Relaxed structures: C2/m As2Te3(001) on Pnma YF3(111)

2 cells of As2Te3(001) on 1 of YF3(111), with [1-10] along [10-1]; the film is strained by +2.6% and −1.6% in the plane and −0.2% along its normal. The learned potential PET-MAD placed the film on the substrate, for up to three pairs of terminations. DFT then relaxed up to 6 Å on each side of the interface, with the rest of the substrate held and the rest of the film rigid, and the same atoms of each slab alone.

The strained slab of C2/m As2Te3(001) alone (24 As and 36 Te atoms), relaxed in r2SCAN+rVV10:
60
Lattice="7.7075 0 0 2.4434 7.7188 0 0 0 43.2" pbc="T T F"
As 6.93 2.226 7.406
As 8.152 6.086 7.405
Te 4.58 2.942 8.243
Te 5.802 6.802 8.243
Te 8.536 3.836 8.876
Te 9.758 7.695 8.875
As 4.708 0.746 10.183
As 5.93 4.605 10.183
Te 2.344 1.455 11.324
Te 3.566 5.314 11.324
Te 6.302 2.371 11.896
Te 7.523 6.231 11.896
As 3.906 3.062 13.039
As 5.128 6.921 13.039
Te 0.133 0.003 14.495
Te 1.355 3.862 14.495
Te 4.122 0.892 14.967
Te 5.344 4.752 14.967
As 1.785 1.594 15.976
As 3.007 5.454 15.976
As 6.096 2.405 17.245
As 7.318 6.265 17.245
Te 3.765 3.119 18.269
Te 4.987 6.978 18.269
Te 6.538 0.139 18.721
Te 7.76 3.999 18.721
As 3.986 0.934 20.188
As 5.208 4.794 20.188
Te 1.569 1.67 21.276
Te 2.79 5.53 21.276
Te 5.544 2.555 21.919
Te 6.766 6.415 21.919
As 3.122 3.275 23.007
As 4.344 7.134 23.007
Te 7.057 0.216 24.463
Te 8.278 4.075 24.463
Te 3.338 1.105 24.935
Te 4.56 4.965 24.935
As 1.001 1.808 25.944
As 2.223 5.667 25.944
As 5.312 2.619 27.213
As 6.534 6.478 27.213
Te 2.981 3.332 28.237
Te 4.202 7.192 28.237
Te 5.754 0.352 28.689
Te 6.975 4.212 28.689
As 3.202 1.148 30.156
As 4.423 5.007 30.156
Te 0.787 1.843 31.248
Te 2.008 5.703 31.248
Te 4.752 2.781 31.909
Te 5.974 6.64 31.909
As 2.354 3.487 33.008
As 3.576 7.347 33.008
Te 6.229 0.404 34.383
Te 7.451 4.263 34.383
Te 2.493 1.29 34.958
Te 3.714 5.15 34.958
As 7.854 2.015 35.816
As 9.076 5.875 35.816
